Relaxed structures from a DFT study of the bcc Mo(110) / 7.1 N atoms per nm² / bcc W(110) junction

They can include metastable forms and reference structures, such as a clean host or a free molecule. Learned potentials proposed many of the starting structures, and made any amorphous part.

One of the parted halves (Mo40N3), relaxed in r2SCAN with the first 16 atoms held:
43
Lattice="7.7401 0 0 2.58 7.2974 0 0 0 34" pbc="T T F"
Mo 3.87 0 6.5
Mo 1.29 0.912 6.5
Mo 6.45 1.824 6.5
Mo 3.87 2.737 6.5
Mo 1.29 3.649 6.5
Mo 6.45 4.561 6.5
Mo 3.87 5.473 6.5
Mo 9.03 6.385 6.5
Mo 0 0 8.722
Mo 5.16 0.912 8.722
Mo 2.58 1.824 8.722
Mo 7.74 2.737 8.722
Mo 5.16 3.649 8.722
Mo 2.58 4.561 8.722
Mo 7.74 5.473 8.722
Mo 5.16 6.385 8.722
Mo 1.285 0.907 10.944
Mo 6.454 1.819 10.948
Mo 9.028 3.65 10.936
Mo 6.447 4.56 10.947
Mo 3.867 5.484 10.942
Mo 9.032 6.392 10.942
Mo 6.46 7.289 10.936
Mo 3.871 2.737 10.953
Mo 2.556 1.794 13.099
Mo 5.15 3.654 13.116
Mo 0.014 0.015 13.18
Mo 5.16 0.923 13.233
Mo 7.715 2.752 13.224
Mo 2.578 4.57 13.197
Mo 7.772 5.489 13.158
Mo 5.178 6.371 13.206
Mo 3.816 0.092 15.289
Mo 3.688 2.621 15.323
Mo 1.32 3.581 15.285
Mo 3.983 5.304 15.293
Mo 1.221 0.872 15.363
Mo 6.283 2.07 15.477
Mo 6.689 4.753 15.466
Mo 9.118 6.463 15.541
N 5.146 3.705 16.167
N 7.319 0.708 16.433
N 8.323 5.023 16.522

One of the parted halves (NW40), relaxed in r2SCAN with the first 16 atoms held:
41
Lattice="7.7401 0 0 2.58 7.2974 0 0 0 34" pbc="T T F"
W 1.707 0.306 24.741
W 6.867 1.219 24.741
W 4.287 2.131 24.741
W 1.707 3.043 24.741
W 6.867 3.955 24.741
W 4.287 4.867 24.741
W 9.447 5.779 24.741
W 6.867 6.692 24.741
W 5.577 0.306 26.987
W 2.997 1.219 26.987
W 8.157 2.131 26.987
W 5.577 3.043 26.987
W 2.997 3.955 26.987
W 8.157 4.867 26.987
W 5.577 5.779 26.987
W 2.997 6.692 26.987
N 7.142 6.308 16.91
W 5.572 0.297 18.009
W 8.185 4.833 18.017
W 5.594 5.783 18.009
W 2.958 1.283 18.076
W 8.148 2.135 18.072
W 5.584 3.047 18.086
W 2.998 3.965 18.073
W 2.998 6.691 18.088
W 1.711 0.3 20.231
W 4.297 2.128 20.231
W 1.705 3.047 20.24
W 6.861 3.962 20.23
W 9.445 5.789 20.231
W 6.869 6.693 20.243
W 6.882 1.232 20.266
W 4.272 4.861 20.266
W 5.58 0.31 22.493
W 3 1.217 22.491
W 8.16 2.129 22.487
W 5.579 3.044 22.5
W 2.998 3.953 22.488
W 8.159 4.867 22.492
W 5.574 5.779 22.492
W 2.997 6.692 22.5

One of the parted halves (Mo40N4), relaxed in r2SCAN with the first 16 atoms held:
44
Lattice="7.7401 0 0 2.58 7.2974 0 0 0 34" pbc="T T F"
Mo 3.87 0 6.5
Mo 1.29 0.912 6.5
Mo 6.45 1.824 6.5
Mo 3.87 2.737 6.5
Mo 1.29 3.649 6.5
Mo 6.45 4.561 6.5
Mo 3.87 5.473 6.5
Mo 9.03 6.385 6.5
Mo 0 0 8.722
Mo 5.16 0.912 8.722
Mo 2.58 1.824 8.722
Mo 7.74 2.737 8.722
Mo 5.16 3.649 8.722
Mo 2.58 4.561 8.722
Mo 7.74 5.473 8.722
Mo 5.16 6.385 8.722
Mo 1.28 0.907 10.948
Mo 6.452 1.821 10.937
Mo 1.294 3.639 10.938
Mo 3.861 5.486 10.932
Mo 9.038 6.393 10.948
Mo 6.458 7.291 10.939
Mo 3.872 2.74 10.954
Mo 6.446 4.559 10.954
Mo 2.563 1.788 13.143
Mo 5.145 3.673 13.089
Mo 7.778 5.475 13.144
Mo 7.728 0.015 13.154
Mo 5.163 0.942 13.227
Mo 7.709 2.74 13.227
Mo 2.582 4.565 13.208
Mo 5.153 6.385 13.207
Mo 1.289 3.639 15.273
Mo 3.954 5.353 15.252
Mo 6.457 7.294 15.271
Mo 6.267 2.084 15.411
Mo 1.192 0.877 15.53
Mo 3.617 2.573 15.45
Mo 6.691 4.745 15.454
Mo 9.096 6.467 15.53
N 5.11 3.72 16.037
N 7.221 0.735 16.451
N 2.801 1.174 16.539
N 8.285 5.046 16.54

One of the parted halves (W40), relaxed in r2SCAN with the first 16 atoms held:
40
Lattice="7.7401 0 0 2.58 7.2974 0 0 0 34" pbc="T T F"
W 1.707 0.306 24.741
W 6.867 1.219 24.741
W 4.287 2.131 24.741
W 1.707 3.043 24.741
W 6.867 3.955 24.741
W 4.287 4.867 24.741
W 9.447 5.779 24.741
W 6.867 6.692 24.741
W 5.577 0.306 26.987
W 2.997 1.219 26.987
W 8.157 2.131 26.987
W 5.577 3.043 26.987
W 2.997 3.955 26.987
W 8.157 4.867 26.987
W 5.577 5.779 26.987
W 2.997 6.692 26.987
W 5.578 0.306 18.073
W 2.998 1.218 18.073
W 8.158 2.13 18.073
W 5.577 3.043 18.073
W 2.998 3.955 18.073
W 8.158 4.867 18.073
W 5.578 5.78 18.073
W 2.998 6.691 18.073
W 1.708 0.306 20.241
W 6.868 1.219 20.241
W 4.288 2.131 20.241
W 1.708 3.043 20.241
W 6.868 3.955 20.241
W 4.287 4.867 20.241
W 9.448 5.779 20.241
W 6.868 6.691 20.241
W 5.577 0.306 22.492
W 2.997 1.218 22.492
W 8.157 2.131 22.493
W 5.577 3.043 22.492
W 2.997 3.955 22.493
W 8.157 4.867 22.492
W 5.577 5.779 22.492
W 2.997 6.692 22.492
